Relaxed point defects in BaHfSe2Te (Pnma)

Each is one defect in a periodic cell, named by the atoms that it adds and removes. Nearby atoms may have rearranged, and its site needn't be the most stable one. Unless it was free, the lattice is the bulk crystal's, which may come from another functional.

One interstitial Hf atom (Ba12Hf13Se24Te12, charge +3, atomic moments summing to 0.7 μB), loosely relaxed in r2SCAN+rVV10:
61
Lattice="9.117 4.0935 0 -9.117 8.1871 0 0 0 15.4915" pbc="T T T"
Se -3.106 5.099 0.016
Se 6.031 5.164 0.016
Se -3.029 9.201 0.198
Hf 1.782 1.153 0.9
Hf 1.781 5.014 0.891
Hf 1.689 9.12 0.899
Te -0.245 3.075 1.647
Te -0.295 6.72 1.736
Te -0.329 11.706 1.753
Hf -1.164 9.211 1.955
Ba -4.148 7.02 2.723
Ba 5.28 7.183 2.715
Ba 5.087 3.206 2.768
Se 2.646 5.169 3.251
Se -6.444 9.241 3.255
Se 2.483 9.158 3.293
Se -1.932 9.19 4.371
Se -1.912 5.143 4.489
Se 7.221 5.122 4.506
Ba 0.636 3.077 5.103
Ba 0.689 7.12 5.214
Ba 0.704 11.29 5.193
Te 4.197 7.167 6.044
Te 4.192 3.075 6.052
Te -4.918 7.169 6.056
Hf -2.974 5.099 6.787
Hf 6.141 5.139 6.795
Hf -3.047 9.219 6.92
Se -1.537 3.071 7.735
Se -1.555 7.191 7.705
Se -1.549 11.225 7.701
Se 1.451 1.031 7.79
Se 1.451 5.129 7.79
Se 1.456 9.205 7.782
Hf 2.856 3.095 8.719
Hf -6.256 7.138 8.724
Hf 2.918 7.164 8.748
Te -4.271 5.134 9.463
Te 4.848 5.102 9.456
Te -4.292 9.21 9.461
Ba -0.738 1.025 10.389
Ba -0.732 5.127 10.39
Ba -0.71 9.21 10.402
Se 1.827 3.073 11.023
Se -7.302 7.143 11.027
Se 1.826 7.174 11.025
Se -2.697 3.081 12.217
Se 6.363 3.025 12.275
Se -2.755 7.193 12.263
Ba 3.86 5.148 12.749
Ba -5.364 9.182 12.736
Ba -5.292 5.102 12.798
Te 0.302 1.047 13.782
Te 0.304 5.107 13.782
Te 0.209 9.22 13.896
Hf -1.684 3.086 14.518
Hf -1.653 7.03 14.479
Hf -1.651 11.405 14.488
Se 3.213 3.065 15.397
Se 3.092 7.126 15.45
Se -6.102 7.156 15.483

Se in place of one Ba atom (Ba11Hf12Se25Te12, charge +2), relaxed in r2SCAN+rVV10:
60
Lattice="9.117 4.0935 0 -9.117 8.1871 0 0 0 15.4915" pbc="T T T"
Se -6.107 7.148 0.049
Se 3.015 7.149 0.027
Hf 1.609 1.038 0.882
Hf 1.584 5.082 0.963
Hf 1.653 9.211 0.976
Te -0.364 3.056 1.677
Te -0.329 7.16 1.813
Te -0.31 11.258 1.804
Ba 5.147 3.068 2.666
Ba -3.959 7.163 2.683
Ba 5.226 7.157 2.669
Se -6.491 9.223 3.23
Se 2.642 5.102 3.271
Se 2.661 9.207 3.308
Se -1.826 9.218 4.396
Se -1.9 5.135 4.485
Se 7.213 5.09 4.48
Ba 0.66 3.053 5.048
Ba 0.728 7.143 5.1
Ba 0.748 11.281 5.104
Te 4.25 7.16 6.054
Te 4.294 2.986 6.179
Te -4.819 7.24 6.151
Hf -2.739 9.209 6.685
Hf -2.919 5.106 6.777
Hf 6.198 5.122 6.774
Se -1.495 3.063 7.734
Se 1.48 5.168 7.719
Se -1.465 7.161 7.749
Se 1.516 9.175 7.714
Se -1.451 11.252 7.729
Se 1.496 1.039 7.771
Hf 2.777 3.178 8.743
Hf -6.305 7.082 8.736
Hf 2.979 7.16 8.74
Te -4.362 9.234 9.342
Te -4.249 5.145 9.477
Te 4.863 5.094 9.473
Ba -0.677 1.053 10.326
Ba -0.66 5.091 10.341
Ba -0.526 9.218 10.316
Se 1.828 3.019 11.028
Se -7.268 7.229 11.017
Se 1.873 7.152 11.009
Se -4.043 9.212 12.032
Se -2.783 3.068 12.216
Se 6.478 2.984 12.267
Se -2.634 7.252 12.262
Ba 3.741 5.012 12.843
Ba -5.352 5.241 12.862
Te 0.192 0.971 13.725
Te 0.175 5.147 13.745
Te 0.263 9.2 13.812
Hf -1.731 3.032 14.508
Hf -1.594 7.194 14.815
Hf -1.571 11.221 14.81
Se -3.15 9.212 15.446
Se 2.963 3.08 15.465
Se -3.112 5.141 15.49
Se 5.984 5.075 15.482

Se in place of one Ba atom (Ba11Hf12Se25Te12, charge -2), loosely relaxed in r2SCAN+rVV10:
60
Lattice="9.117 4.0935 0 -9.117 8.1871 0 0 0 15.4915" pbc="T T T"
Se 3.134 7.146 0.044
Se 3.261 3.347 0.292
Se -5.899 6.9 0.266
Hf 1.919 1.035 0.65
Hf 1.68 5.175 1.067
Hf 1.685 9.129 1.071
Te -0.206 3 1.618
Te -0.184 11.321 1.618
Te -0.342 7.16 1.749
Ba 5.315 7.14 2.646
Ba 5.361 3.095 2.704
Ba -3.821 7.148 2.726
Se -6.318 9.227 3.103
Se 2.694 5.183 3.392
Se 2.703 9.137 3.392
Se -1.86 5.079 4.486
Se 7.286 5.133 4.485
Se -1.866 9.235 4.527
Ba 0.75 3.053 5.001
Ba 0.736 11.261 5.004
Ba 0.664 7.16 5.103
Te 4.251 3.072 5.997
Te -4.869 7.164 6.014
Te 4.272 7.158 6.033
Hf -2.938 5.115 6.782
Hf 6.183 5.113 6.771
Hf -2.968 9.215 6.835
Se 1.47 1.024 7.62
Se -1.508 3.073 7.71
Se 1.469 5.146 7.682
Se -1.531 7.158 7.742
Se 1.473 9.196 7.681
Se -1.506 11.247 7.713
Hf 2.881 3.048 8.654
Hf -6.236 7.189 8.67
Hf 2.87 7.167 8.686
Te -4.293 5.134 9.436
Te 4.818 5.097 9.426
Te -4.314 9.219 9.513
Ba -0.771 1.031 10.274
Ba -0.735 5.141 10.404
Ba -0.707 9.181 10.389
Se 1.679 3.082 10.816
Se -7.423 7.157 10.838
Se 1.907 7.144 11.005
Se 6.59 3.029 12.191
Se -2.738 3.086 12.24
Se -2.595 7.2 12.203
Ba 3.867 4.747 12.829
Ba -5.276 5.429 12.823
Se -6.343 9.251 13.548
Te 0.249 1.02 13.58
Te 0.387 5.143 13.795
Te 0.398 9.172 13.809
Hf -1.605 3.204 14.503
Hf -1.581 7.184 14.479
Hf -1.619 11.09 14.54
Se 6.238 5.109 15.389
Se -3.012 5.144 15.479
Se -3.078 9.177 15.462

Se in place of one Ba atom (Ba11Hf12Se25Te12, charge -4), loosely relaxed in r2SCAN+rVV10:
60
Lattice="9.117 4.0935 0 -9.117 8.1871 0 0 0 15.4915" pbc="T T T"
Se -2.997 5.14 -0.001
Se 6.062 5.113 0.013
Se 3.073 7.153 0.062
Se -2.947 9.204 0.089
Hf 2.077 1.018 0.305
Se 3.236 3.393 0.291
Se -5.86 6.824 0.292
Hf 1.617 5.171 1.057
Hf 1.659 9.124 1.07
Te -0.209 2.988 1.598
Te -0.129 11.377 1.591
Te -0.364 7.164 1.796
Ba 5.301 7.154 2.598
Ba 5.361 3.086 2.665
Ba -3.825 7.152 2.712
Se -6.306 9.229 2.985
Se 2.685 5.192 3.392
Se 2.69 9.126 3.413
Se -1.859 5.067 4.517
Se 7.268 5.137 4.508
Se -1.847 9.252 4.557
Ba 0.784 3.029 4.909
Ba 0.771 11.291 4.922
Ba 0.665 7.153 5.102
Te 4.256 3.068 5.996
Te -4.859 7.171 6.011
Te 4.265 7.153 6.041
Hf -2.947 5.103 6.801
Hf 6.183 5.113 6.796
Hf -2.966 9.221 6.848
Se 1.448 1.026 7.58
Se -1.521 3.067 7.748
Se 1.45 5.135 7.66
Se 1.459 9.204 7.651
Se -1.516 11.256 7.745
Se -1.544 7.154 7.763
Hf 2.851 3.036 8.632
Hf -6.267 7.196 8.651
Hf 2.836 7.165 8.687
Te -4.333 5.145 9.437
Te 4.771 5.093 9.43
Te -4.347 9.215 9.499
Ba -0.84 1.038 10.394
Ba -0.684 9.189 10.403
Ba -0.758 5.122 10.451
Se 1.649 3.031 10.794
Se -7.446 7.212 10.817
Se 1.858 7.137 10.977
Se 6.588 2.986 12.184
Se -2.848 3.099 12.234
Se -2.501 7.216 12.221
Ba 3.801 4.471 12.845
Ba -5.268 5.696 12.86
Se -5.696 9.196 13.564
Te 0.153 1.049 13.656
Te 0.35 5.105 13.82
Te 0.407 9.219 13.82
Hf -1.685 3.055 14.483
Hf -1.552 7.214 14.55
Hf -1.605 11.229 14.538

Se in place of one Ba atom (Ba11Hf12Se25Te12, charge +1, atomic moments summing to 0.6 μB), loosely relaxed in r2SCAN+rVV10:
60
Lattice="9.117 4.0935 0 -9.117 8.1871 0 0 0 15.4915" pbc="T T T"
Se 3.015 3.078 0.04
Se -3.094 5.123 0.026
Se 6.007 5.094 0.034
Se 3.02 7.153 0.031
Se -6.088 7.148 0.072
Hf 1.628 1.037 0.912
Hf 1.607 5.081 0.986
Hf 1.656 9.215 0.99
Te -0.35 3.055 1.709
Te -0.324 7.161 1.786
Te -0.321 11.258 1.784
Ba 5.16 3.067 2.671
Ba -3.95 7.167 2.676
Ba 5.226 7.159 2.675
Se 2.653 5.111 3.303
Se -6.477 9.222 3.264
Se 2.663 9.204 3.321
Se -1.861 9.222 4.429
Se -1.907 5.133 4.499
Se 7.207 5.096 4.492
Ba 0.657 3.053 5.049
Ba 0.702 7.152 5.088
Ba 0.718 11.278 5.091
Te 4.252 3.024 6.109
Te -4.854 7.203 6.104
Te 4.238 7.157 6.05
Hf -2.813 9.211 6.72
Hf -2.948 5.106 6.784
Hf 6.173 5.113 6.781
Se 1.48 1.036 7.742
Se -1.518 3.061 7.732
Se 1.444 5.182 7.698
Se 1.461 9.162 7.707
Se -1.512 7.164 7.767
Se -1.488 11.246 7.752
Hf 2.762 3.193 8.706
Hf -6.336 7.063 8.712
Hf 2.938 7.164 8.74
Te -4.416 9.229 9.293
Te -4.287 5.141 9.477
Te 4.826 5.099 9.47
Ba -0.679 1.07 10.333
Ba -0.673 5.077 10.345
Ba -0.595 9.205 10.384
Se 1.804 3.037 10.982
Se 1.865 7.144 11.019
Se -7.322 7.211 10.979
Se -3.743 9.203 11.852
Se -2.781 3.068 12.247
Se 6.561 3.23 12.271
Se -2.55 6.996 12.272
Ba 3.761 4.962 12.859
Ba -5.351 5.279 12.866
Te 0.273 1.012 13.769
Te 0.232 5.116 13.799
Te 0.286 9.203 13.825
Hf -1.7 3.033 14.531
Hf -1.569 11.255 14.748
Hf -1.599 7.179 14.758
Se -3.122 9.218 15.41

Se in place of one Ba atom (Ba11Hf12Se25Te12, charge -1, atomic moments summing to 0.6 μB), loosely relaxed in r2SCAN+rVV10:
60
Lattice="9.117 4.0935 0 -9.117 8.1871 0 0 0 15.4915" pbc="T T T"
Se 3.097 7.137 0.008
Se -6.005 6.963 0.131
Se 3.244 3.313 0.34
Hf 1.818 0.988 0.818
Hf 1.586 5.219 1.021
Hf 1.679 9.121 1.023
Te -0.244 2.994 1.612
Te -0.364 7.168 1.741
Te -0.216 11.284 1.657
Ba 5.291 7.123 2.645
Ba -3.856 7.13 2.681
Ba 5.421 3.049 2.76
Se -6.334 9.211 3.174
Se 2.706 5.122 3.299
Se 2.706 9.151 3.332
Se -1.853 5.085 4.457
Se 7.305 5.128 4.476
Se -1.843 9.191 4.522
Ba 0.742 3.055 5.021
Ba 0.7 7.144 5.096
Ba 0.735 11.236 5.055
Te 4.259 3.067 5.995
Te -4.853 7.158 6.014
Te 4.276 7.151 6.017
Hf -2.918 5.118 6.756
Hf 6.191 5.109 6.755
Hf -2.946 9.204 6.831
Se 1.522 1.018 7.632
Se -1.487 3.073 7.676
Se 1.499 5.142 7.681
Se -1.502 7.151 7.725
Se 1.504 9.201 7.716
Se -1.485 11.244 7.695
Hf 2.927 3.057 8.653
Hf -6.187 7.188 8.7
Hf 2.903 7.158 8.686
Te -4.257 5.115 9.418
Te 4.869 5.1 9.419
Te -4.266 9.235 9.51
Ba -0.699 1.045 10.189
Ba -0.709 5.134 10.377
Ba -0.663 9.208 10.398
Se 1.721 3.083 10.814
Se -7.328 7.194 10.908
Se 1.925 7.135 11.007
Se -2.766 3.069 12.224
Se 6.688 3.137 12.224
Se -2.587 7.184 12.18
Ba 3.878 4.826 12.787
Ba -5.255 5.328 12.777
Te 0.156 0.988 13.501
Se 2.645 1.579 13.832
Te 0.35 5.07 13.795
Te 0.376 9.156 13.812
Hf -1.69 3.126 14.501
Hf -1.598 7.149 14.454
Hf -1.635 11.061 14.606
Se 6.152 5.073 15.449
Se -3.053 5.134 15.464
Se -3.109 9.153 15.457

Se in place of one Ba atom (Ba11Hf12Se25Te12, charge -3, atomic moments summing to 0.6 μB), loosely relaxed in r2SCAN+rVV10:
60
Lattice="9.117 4.0935 0 -9.117 8.1871 0 0 0 15.4915" pbc="T T T"
Se 3.087 7.153 0.052
Se 3.231 3.377 0.288
Se -5.883 6.86 0.276
Hf 2.002 1.027 0.504
Hf 1.633 5.178 1.066
Hf 1.658 9.133 1.07
Te -0.2 2.982 1.609
Te -0.165 11.348 1.605
Te -0.372 7.17 1.761
Ba 5.304 7.148 2.611
Ba 5.357 3.091 2.676
Ba -3.83 7.148 2.714
Se -6.321 9.229 3.049
Se 2.678 5.191 3.392
Se 2.687 9.131 3.401
Se -1.865 5.073 4.497
Se 7.272 5.134 4.495
Se -1.865 9.244 4.539
Ba 0.757 3.044 4.966
Ba 0.744 11.274 4.971
Ba 0.658 7.158 5.101
Te 4.252 3.069 5.995
Te -4.87 7.166 6.012
Te 4.266 7.157 6.036
Hf -2.945 5.109 6.791
Hf 6.181 5.114 6.786
Hf -2.97 9.217 6.843
Se 1.459 1.027 7.612
Se -1.514 3.07 7.728
Se 1.455 5.14 7.676
Se 1.47 9.197 7.67
Se -1.513 11.252 7.728
Se -1.536 7.155 7.75
Hf 2.871 3.046 8.649
Hf -6.248 7.191 8.665
Hf 2.856 7.161 8.689
Te -4.313 5.134 9.434
Te 4.807 5.098 9.43
Te -4.329 9.218 9.503
Ba -0.784 1.035 10.347
Ba -0.738 5.129 10.43
Ba -0.694 9.184 10.398
Se 1.684 3.063 10.819
Se -7.425 7.174 10.835
Se 1.891 7.146 10.999
Se 6.589 3.017 12.171
Se -2.786 3.078 12.234
Se -2.559 7.2 12.2
Ba 3.844 4.645 12.843
Ba -5.283 5.531 12.847
Te 0.262 1.032 13.641
Se -5.907 9.219 13.551
Te 0.36 5.125 13.81
Te 0.387 9.196 13.815
Hf -1.618 3.087 14.482
Hf -1.591 7.194 14.506
Hf -1.603 11.206 14.515
Se -3.005 5.122 15.472
Se 6.122 5.111 15.467
Se -3.044 9.214 15.48

Se in place of one Hf atom (Ba12Hf11Se25Te12, charge -2), loosely relaxed in r2SCAN+rVV10:
60
Lattice="9.117 4.0935 0 -9.117 8.1871 0 0 0 15.4915" pbc="T T T"
Se 6.145 5.161 0.03
Se -6.03 7.002 0.037
Se -2.997 5.058 0.062
Hf 1.786 5.236 0.87
Hf 1.589 9.208 0.985
Se 1.638 1.085 1.17
Te -0.097 3.099 1.615
Te -0.336 7.088 1.688
Te -0.492 10.935 1.755
Ba 5.153 3.035 2.582
Ba -3.903 7.127 2.606
Ba 5.261 7.145 2.628
Se 2.707 5.144 3.263
Se 2.668 9.182 3.301
Se -6.443 9.172 3.365
Se -1.882 5.082 4.484
Se 7.237 5.102 4.467
Se -1.923 9.146 4.533
Ba 0.687 7.144 5.046
Ba 0.651 11.215 5.049
Ba 0.707 3.065 5.068
Te 4.23 3.059 6.036
Te -4.899 7.169 6.041
Te 4.244 7.155 6.025
Hf -2.941 5.113 6.784
Hf 6.193 5.11 6.772
Hf -2.953 9.203 6.823
Se -1.515 3.063 7.739
Se 1.468 5.124 7.737
Se 1.452 9.214 7.74
Se 1.468 1.026 7.754
Se -1.519 7.144 7.76
Se -1.522 11.254 7.755
Hf 2.887 3.069 8.71
Hf -6.237 7.158 8.707
Hf 2.892 7.17 8.68
Te -4.273 5.116 9.448
Te 4.851 5.124 9.422
Te -4.3 9.208 9.489
Ba -0.726 5.134 10.422
Ba -0.728 1.02 10.495
Ba -0.763 9.219 10.453
Se 1.839 3.083 10.998
Se -7.28 7.15 11.006
Se 1.842 7.191 10.971
Se -2.653 3.099 12.211
Se -2.748 7.164 12.245
Se 6.413 3.066 12.283
Ba 3.916 5.224 12.79
Ba -5.261 5.144 12.885
Ba -5.349 9.255 13.012
Te 0.315 5.163 13.741
Te 0.272 9.183 13.778
Te 0.333 0.983 13.87
Hf -1.55 3.056 14.517
Hf -1.65 7.147 14.549
Hf -1.611 11.241 14.622
Se 3.238 3.508 15.3
Se 3.129 7.274 15.448
Se -3.143 9.149 15.454

Se in place of one Hf atom (Ba12Hf11Se25Te12, charge -1, atomic moments summing to 0.6 μB), loosely relaxed in r2SCAN+rVV10:
60
Lattice="9.117 4.0935 0 -9.117 8.1871 0 0 0 15.4915" pbc="T T T"
Se 6.123 5.149 0.008
Se -5.992 7.022 0.024
Se -3.102 9.202 0
Se -2.995 5.069 0.056
Hf 1.765 5.165 0.894
Hf 1.666 9.214 0.969
Se 1.506 1.044 1.189
Te -0.191 3.087 1.641
Te -0.302 7.125 1.688
Te -0.41 11.03 1.73
Ba 5.193 3.073 2.612
Ba -3.883 7.134 2.632
Ba 5.241 7.149 2.653
Se 2.69 5.135 3.279
Se -6.466 9.199 3.33
Se 2.684 9.192 3.301
Se -1.876 5.09 4.474
Se 7.244 5.115 4.478
Se -1.909 9.187 4.506
Ba 0.692 3.073 5.096
Ba 0.687 7.15 5.057
Ba 0.665 11.224 5.085
Te 4.224 3.053 6.029
Te -4.893 7.176 6.034
Te 4.24 7.157 6.039
Hf -2.94 5.118 6.774
Hf 6.181 5.107 6.774
Hf -2.949 9.209 6.805
Se -1.523 3.063 7.734
Se -1.515 7.154 7.736
Se -1.518 11.252 7.749
Se 1.469 1.023 7.761
Se 1.478 5.123 7.753
Se 1.463 9.214 7.755
Hf 2.897 3.062 8.714
Hf -6.224 7.161 8.716
Hf 2.9 7.167 8.698
Te -4.261 5.119 9.44
Te 4.847 5.117 9.431
Te -4.285 9.207 9.48
Ba -0.724 5.131 10.417
Ba -0.745 9.214 10.438
Ba -0.723 1.021 10.464
Se 1.843 3.07 11
Se -7.273 7.156 11.009
Se 1.842 7.178 10.986
Se -2.687 3.091 12.197
Se 6.397 3.066 12.242
Se -2.738 7.163 12.255
Ba -5.264 5.127 12.847
Ba 3.881 5.174 12.806
Ba -5.324 9.234 12.981
Te 0.325 1.001 13.846
Te 0.297 5.16 13.76
Te 0.301 9.191 13.778
Hf -1.59 3.057 14.492
Hf -1.638 7.169 14.549
Hf -1.625 11.255 14.547
Se 3.193 3.376 15.377
Se 3.119 7.219 15.47

Te in place of one Ba atom (Ba11Hf12Se24Te13, charge +2), relaxed in r2SCAN+rVV10:
60
Lattice="9.117 4.0935 0 -9.117 8.1871 0 0 0 15.4915" pbc="T T T"
Se -3.107 5.132 0.008
Se 5.992 5.092 0.005
Se 3.016 7.15 0.021
Se -6.102 7.152 0.028
Hf 1.615 1.045 0.874
Hf 1.588 5.081 0.96
Hf 1.657 9.215 0.961
Te -0.354 3.058 1.678
Te -0.324 7.167 1.808
Te -0.307 11.256 1.802
Ba 5.146 3.07 2.666
Ba -3.962 7.161 2.678
Ba 5.233 7.16 2.675
Se -6.49 9.218 3.217
Se 2.644 5.109 3.26
Se 2.659 9.204 3.293
Se -1.819 9.214 4.398
Se -1.893 5.136 4.484
Se 7.219 5.09 4.478
Ba 0.665 3.052 5.049
Ba 0.732 7.141 5.109
Ba 0.753 11.277 5.106
Te 4.245 7.16 6.046
Te 4.289 2.986 6.134
Te -4.821 7.233 6.13
Hf -2.761 9.21 6.673
Hf -2.917 5.108 6.777
Hf 6.192 5.116 6.769
Se -1.495 3.061 7.728
Se 1.488 5.151 7.719
Se -1.47 7.166 7.749
Se 1.52 9.181 7.721
Se -1.462 11.244 7.726
Se 1.501 1.033 7.756
Hf 2.809 3.155 8.718
Hf -6.284 7.091 8.722
Hf 2.985 7.153 8.731
Te -4.338 9.224 9.418
Te -4.246 5.136 9.473
Te 4.872 5.091 9.47
Ba -0.673 1.052 10.316
Ba -0.654 5.082 10.342
Ba -0.552 9.222 10.321
Se 1.862 3.01 11.021
Se -7.25 7.229 11.018
Se 1.86 7.151 10.996
Se -2.767 3.068 12.215
Te -4.287 9.221 12.243
Se 6.459 3.034 12.295
Se -2.662 7.216 12.288
Ba 3.744 5.053 12.838
Ba -5.357 5.198 12.854
Te 0.213 0.988 13.72
Te 0.196 5.139 13.742
Te 0.26 9.206 13.806
Hf -1.725 3.043 14.512
Hf -1.571 7.168 14.805
Hf -1.548 11.261 14.802
Se -3.149 9.218 15.404
Se 2.978 3.084 15.45

Te in place of one Ba atom (Ba11Hf12Se24Te13, charge -2), relaxed in r2SCAN+rVV10:
60
Lattice="9.117 4.0935 0 -9.117 8.1871 0 0 0 15.4915" pbc="T T T"
Se 3.126 7.147 0.057
Se 3.221 3.36 0.303
Se -5.921 6.878 0.294
Hf 1.954 1.027 0.69
Hf 1.657 5.194 1.086
Hf 1.663 9.11 1.091
Te -0.2 3.004 1.623
Te -0.192 11.312 1.629
Te -0.384 7.164 1.756
Ba 5.31 7.138 2.645
Ba 5.357 3.098 2.697
Ba -3.831 7.143 2.73
Se -6.321 9.227 3.138
Se 2.68 5.185 3.403
Se 2.691 9.13 3.407
Se -1.875 5.079 4.49
Se 7.273 5.131 4.491
Se -1.884 9.234 4.53
Ba 0.73 3.056 5.011
Ba 0.717 11.258 5.013
Ba 0.646 7.159 5.107
Te 4.242 3.074 5.997
Te -4.886 7.162 6.012
Te 4.26 7.157 6.034
Hf -2.955 5.112 6.788
Hf 6.173 5.116 6.781
Hf -2.985 9.216 6.839
Se 1.458 1.027 7.615
Se -1.519 3.074 7.715
Se 1.453 5.15 7.675
Se -1.548 7.158 7.743
Se 1.463 9.191 7.67
Se -1.523 11.246 7.721
Hf 2.869 3.053 8.645
Hf -6.25 7.188 8.658
Hf 2.856 7.166 8.683
Te -4.31 5.133 9.434
Te 4.808 5.103 9.428
Te -4.338 9.22 9.506
Ba -0.77 1.037 10.294
Ba -0.744 5.146 10.396
Ba -0.718 9.172 10.377
Se 1.663 3.105 10.802
Se -7.451 7.133 10.816
Se 1.894 7.144 11.001
Se 6.616 3.042 12.187
Se -2.71 3.083 12.237
Se -2.593 7.196 12.199
Ba 3.882 4.761 12.828
Ba -5.277 5.43 12.826
Te -5.989 9.226 13.389
Te 0.362 1.024 13.619
Te 0.397 5.151 13.797
Te 0.402 9.167 13.814
Hf -1.576 3.186 14.501
Hf -1.579 7.177 14.474
Hf -1.59 11.12 14.531
Se 6.235 5.111 15.389
Se -3.086 9.196 15.426
Se -3.007 5.129 15.464

Te in place of one Ba atom (Ba11Hf12Se24Te13, charge +1, atomic moments summing to 0.6 μB), loosely relaxed in r2SCAN+rVV10:
60
Lattice="9.117 4.0935 0 -9.117 8.1871 0 0 0 15.4915" pbc="T T T"
Se -3.099 5.117 0.023
Se 5.999 5.107 0.028
Se -6.068 7.15 0.018
Se -3.054 9.217 0.111
Hf 1.651 1.044 0.872
Hf 1.619 5.074 0.947
Hf 1.678 9.217 0.956
Te -0.322 3.053 1.673
Te -0.288 7.15 1.794
Te -0.283 11.273 1.797
Ba 5.169 3.081 2.679
Ba -3.941 7.15 2.69
Ba 5.246 7.16 2.674
Se 2.656 5.125 3.249
Se -6.472 9.219 3.216
Se 2.667 9.19 3.286
Se -1.851 9.213 4.418
Se -1.878 5.123 4.479
Se 7.24 5.106 4.47
Ba 0.681 3.059 5.047
Ba 0.715 7.149 5.126
Ba 0.73 11.259 5.112
Te 4.252 3.044 6.039
Te -4.857 7.181 6.046
Te 4.26 7.16 6.041
Hf -2.866 9.21 6.698
Hf -2.923 5.119 6.771
Hf 6.187 5.104 6.756
Se 1.488 1.029 7.717
Se -1.501 3.061 7.711
Se 1.505 5.134 7.73
Se -1.486 7.168 7.725
Se 1.514 9.198 7.734
Se -1.48 11.24 7.709
Hf 2.877 3.085 8.694
Hf -6.225 7.148 8.703
Hf 2.961 7.157 8.713
Te -4.254 9.215 9.375
Te -4.241 5.138 9.466
Te 4.871 5.088 9.456
Ba -0.677 1.042 10.307
Ba -0.663 5.095 10.331
Ba -0.621 9.222 10.309
Se 1.84 3.022 10.973
Se -7.278 7.208 10.972
Se 1.844 7.162 10.988
Se -2.762 3.068 12.218
Se -2.745 7.255 12.336
Se 6.379 3.002 12.351
Te -4.4 9.229 12.484
Ba 3.735 5.049 12.811
Ba -5.363 5.207 12.828
Te 0.224 0.98 13.725
Te 0.195 5.145 13.748
Te 0.259 9.21 13.813
Hf -1.719 3.041 14.515
Hf -1.581 7.176 14.811
Hf -1.55 11.261 14.814
Se 3.017 3.077 15.437
Se 3.03 7.155 15.487

Te in place of one Ba atom (Ba11Hf12Se24Te13, charge -1, atomic moments summing to 0.6 μB), relaxed in r2SCAN+rVV10:
60
Lattice="9.117 4.0935 0 -9.117 8.1871 0 0 0 15.4915" pbc="T T T"
Se 3.095 7.125 0.032
Se -5.98 6.886 0.21
Se 3.168 3.287 0.278
Hf 1.859 0.962 0.784
Hf 1.572 5.204 1.035
Hf 1.651 9.09 1.065
Te -0.251 2.996 1.638
Te -0.232 11.266 1.647
Te -0.401 7.161 1.738
Ba 5.297 7.127 2.649
Ba 5.38 3.065 2.709
Ba -3.859 7.128 2.716
Se -6.352 9.202 3.168
Se 2.69 5.135 3.308
Se 2.685 9.135 3.369
Se -1.87 5.086 4.474
Se 7.28 5.121 4.476
Se -1.875 9.209 4.519
Ba 0.722 3.056 5.032
Ba 0.71 11.242 5.049
Ba 0.67 7.15 5.107
Te 4.252 3.071 5.994
Te -4.874 7.164 6.024
Te 4.259 7.155 6.02
Hf -2.937 5.116 6.773
Hf 6.183 5.115 6.765
Hf -2.964 9.213 6.837
Se 1.492 1.02 7.648
Se -1.501 3.073 7.696
Se 1.48 5.15 7.683
Se -1.522 7.159 7.733
Se 1.486 9.209 7.719
Se -1.505 11.251 7.708
Hf 2.908 3.058 8.654
Hf -6.209 7.191 8.693
Hf 2.891 7.162 8.686
Te -4.269 5.121 9.427
Te 4.852 5.106 9.421
Te -4.291 9.236 9.508
Ba -0.721 1.045 10.266
Ba -0.725 5.151 10.374
Ba -0.677 9.205 10.394
Se 1.705 3.118 10.821
Se -7.334 7.185 10.919
Se 1.913 7.148 11.006
Se -2.702 3.079 12.235
Se 6.63 3.083 12.19
Se -2.614 7.194 12.177
Ba 3.907 4.889 12.785
Ba -5.251 5.309 12.794
Te 0.312 1.072 13.617
Te -6.01 9.469 13.569
Te 0.369 5.128 13.781
Te 0.375 9.16 13.812
Hf -1.609 7.164 14.443
Hf -1.622 3.18 14.522
Hf -1.61 11.113 14.537
Se 6.195 5.095 15.405
Se -3.128 9.193 15.402
Se -3.045 5.138 15.464

Te in place of one Ba atom (Ba11Hf12Se24Te13, charge -3, atomic moments summing to 0.6 μB), loosely relaxed in r2SCAN+rVV10:
60
Lattice="9.117 4.0935 0 -9.117 8.1871 0 0 0 15.4915" pbc="T T T"
Se 3.073 7.152 0.056
Se 3.195 3.362 0.284
Se -5.922 6.867 0.276
Hf 1.977 1.021 0.559
Hf 1.615 5.176 1.071
Hf 1.639 9.122 1.075
Te -0.214 2.99 1.624
Te -0.189 11.334 1.623
Te -0.394 7.17 1.767
Ba 5.294 7.149 2.614
Ba 5.346 3.089 2.665
Ba -3.848 7.145 2.706
Se -6.341 9.229 3.076
Se 2.671 5.183 3.393
Se 2.682 9.132 3.401
Se -1.876 5.079 4.502
Se 7.263 5.131 4.499
Se -1.88 9.24 4.542
Ba 0.741 3.049 4.98
Ba 0.729 11.268 4.981
Ba 0.653 7.159 5.1
Te 4.249 3.072 5.992
Te -4.869 7.161 6.008
Te 4.262 7.152 6.032
Hf -2.952 5.101 6.795
Hf 6.177 5.107 6.789
Hf -2.978 9.213 6.846
Se 1.459 1.028 7.613
Se -1.514 3.068 7.727
Se 1.46 5.146 7.674
Se -1.543 7.156 7.749
Se 1.468 9.195 7.67
Se -1.516 11.25 7.733
Hf 2.878 3.048 8.646
Hf -6.243 7.195 8.659
Hf 2.861 7.168 8.685
Te -4.31 5.136 9.438
Te 4.808 5.1 9.43
Te -4.329 9.218 9.509
Ba -0.763 1.043 10.356
Ba -0.725 5.128 10.418
Ba -0.693 9.182 10.4
Se 1.696 3.076 10.816
Se -7.422 7.164 10.827
Se 1.895 7.146 10.995
Se 6.607 3.038 12.167
Se -2.774 3.087 12.23
Se -2.536 7.18 12.191
Ba 3.856 4.71 12.846
Ba -5.272 5.496 12.85
Te -5.642 9.215 13.397
Te 0.261 1.042 13.675
Te 0.352 5.108 13.816
Te 0.388 9.201 13.816
Hf -1.633 3.071 14.493
Hf -1.58 7.183 14.498
Hf -1.589 11.235 14.507
Se -3.014 5.121 15.473
Se 6.095 5.112 15.481
Se -3.044 9.217 15.466
